Relaxed structures: Fm-3m Rh(111) on P-3m1 BaMg2As2(0001)

3 cells of Rh(111) on 1 of BaMg2As2(0001), with [11-2] along [11-20]; the film is strained by −3.9% and −3.9% in the plane and +2.3% along its normal. The learned potential PET-MAD placed the film on the substrate, for up to three pairs of terminations. DFT then relaxed up to 6 Å on each side of the interface, with the rest of the substrate held and the rest of the film rigid, and the same atoms of each slab alone.

The interface (As6Ba3Mg6Rh18), relaxed in r2SCAN+rVV10:
33
Lattice="4.468 0 0 -2.234 3.8694 0 0 0 48" pbc="T T F"
Mg 2.23 1.292 6.725
As -0.003 2.58 7.302
Ba 0.002 0.005 9.499
As 2.234 1.29 11.605
Mg 0 2.58 12.403
Mg 2.234 1.29 14.301
As 0 2.58 15.099
Ba 0 0 17.216
As 2.234 1.29 19.334
Mg 0 2.58 20.132
Mg 2.234 1.29 22.029
As 0 2.58 22.828
Ba -0.003 0.006 24.943
As 2.226 1.298 27.054
Mg -0.006 2.586 27.768
Rh 2.244 1.307 29.52
Rh 0.001 0.025 30.184
Rh 0.026 2.591 30.272
Rh 1.515 0.056 32.366
Rh -0.743 1.309 32.388
Rh 1.532 2.602 32.384
Rh 2.997 0.014 34.609
Rh 0.757 1.312 34.607
Rh -1.47 2.598 34.612
Rh 0.015 0.013 36.85
Rh 2.249 1.303 36.85
Rh 0.015 2.593 36.85
Rh 1.501 0.006 39.062
Rh -0.733 1.295 39.062
Rh 1.501 2.585 39.062
Rh 2.992 0.007 41.27
Rh 0.758 1.297 41.27
Rh -1.476 2.587 41.27

The strained slab of Fm-3m Rh(111) alone (Rh18), relaxed in r2SCAN+rVV10:
18
Lattice="4.468 0 0 -2.234 3.8694 0 0 0 25.6" pbc="T T F"
Rh 0.022 0.043 7.237
Rh 2.256 1.332 7.237
Rh 0.022 2.622 7.237
Rh 1.508 0.036 9.448
Rh -0.726 1.326 9.448
Rh 1.508 2.616 9.448
Rh 2.996 0.036 11.668
Rh 0.762 1.326 11.668
Rh -1.472 2.615 11.668
Rh 0.012 0.026 13.917
Rh 2.246 1.316 13.917
Rh 0.012 2.606 13.917
Rh 1.498 0.019 16.128
Rh -0.736 1.309 16.128
Rh 1.498 2.598 16.128
Rh 2.989 0.021 18.336
Rh 0.755 1.31 18.336
Rh -1.479 2.6 18.336
